Relaxed surfaces of MgLi3Hf12N16 (Im-3m)

Miller indices refer to the conventional cell with roughly a = 8.9 Å. A slab's termination, or an adsorbate's site, needn't be the most stable one. Unless it was free, the lattice is the bulk crystal's, which may come from another functional.

A (100) slab (36 Hf, 9 Li, 3 Mg and 48 N atoms), relaxed in r2SCAN with the first 32 atoms held:
96
Lattice="8.9227 0 0 0 8.9227 0 0 0 26.1885" pbc="T T F"
Li 0 0 11.961
N 2.231 0 11.961
Li 4.461 0 11.961
N 6.692 0 11.961
N 0 2.231 11.961
Hf 2.218 2.218 11.961
Hf 6.705 2.218 11.961
N 4.461 2.266 11.961
Li 0 4.461 11.961
N 2.266 4.461 11.961
Mg 4.461 4.461 11.961
N 6.657 4.461 11.961
N 0 6.692 11.961
Hf 2.218 6.705 11.961
N 4.461 6.657 11.961
Hf 6.705 6.705 11.961
N 0 0 14.227
Hf 2.244 0 14.179
N 4.461 0 14.192
Hf 6.679 0 14.179
Hf 0 2.244 14.179
N 2.231 2.231 14.192
Hf 4.461 2.218 14.205
N 6.692 2.231 14.192
N 0 4.461 14.192
Hf 2.218 4.461 14.205
N 4.461 4.461 14.157
Hf 6.705 4.461 14.205
Hf 0 6.679 14.179
N 2.231 6.692 14.192
Hf 4.461 6.705 14.205
N 6.692 6.692 14.192
Mg 0 0 7.533
Hf 2.26 2.26 7.483
Hf 6.663 2.26 7.483
Hf 2.26 6.663 7.483
Hf 6.663 6.663 7.483
N 2.183 0 7.559
Li 4.461 0 7.578
N 6.74 0 7.559
N 0 2.183 7.559
N 4.461 2.23 7.577
Li 0 4.461 7.578
N 2.23 4.461 7.577
Li 4.461 4.461 7.609
N 6.692 4.461 7.577
N 0 6.74 7.559
N 4.461 6.692 7.577
N 0 0 9.747
Hf 2.24 0 9.711
Hf 6.683 0 9.711
Hf 0 2.24 9.711
N 2.232 2.232 9.652
Hf 4.461 2.214 9.699
N 6.691 2.232 9.652
Hf 2.214 4.461 9.699
Hf 6.709 4.461 9.699
Hf 0 6.683 9.711
N 2.232 6.691 9.652
Hf 4.461 6.709 9.699
N 6.691 6.691 9.652
N 4.461 0 9.771
N 0 4.461 9.771
N 4.461 4.461 9.807
Li 4.461 4.461 16.343
Mg 0 0 16.394
Li 4.461 0 16.357
Hf 2.252 2.252 16.399
Hf 6.67 2.252 16.399
Li 0 4.461 16.357
Hf 2.252 6.67 16.399
Hf 6.67 6.67 16.399
N 2.2 0 16.487
N 6.723 0 16.487
N 0 2.2 16.487
N 4.461 2.23 16.476
N 2.23 4.461 16.476
N 6.692 4.461 16.476
N 0 6.723 16.487
N 4.461 6.692 16.476
Hf 2.254 0 18.547
Hf 6.669 0 18.547
Hf 4.461 2.241 18.539
Hf 0 2.254 18.547
Hf 2.241 4.461 18.539
Hf 6.681 4.461 18.539
Hf 0 6.669 18.547
Hf 4.461 6.681 18.539
N 0 0 18.749
N 2.229 2.229 18.686
N 6.694 2.229 18.686
N 2.229 6.694 18.686
N 6.694 6.694 18.686
N 4.461 0 18.817
N 0 4.461 18.817
N 4.461 4.461 18.825
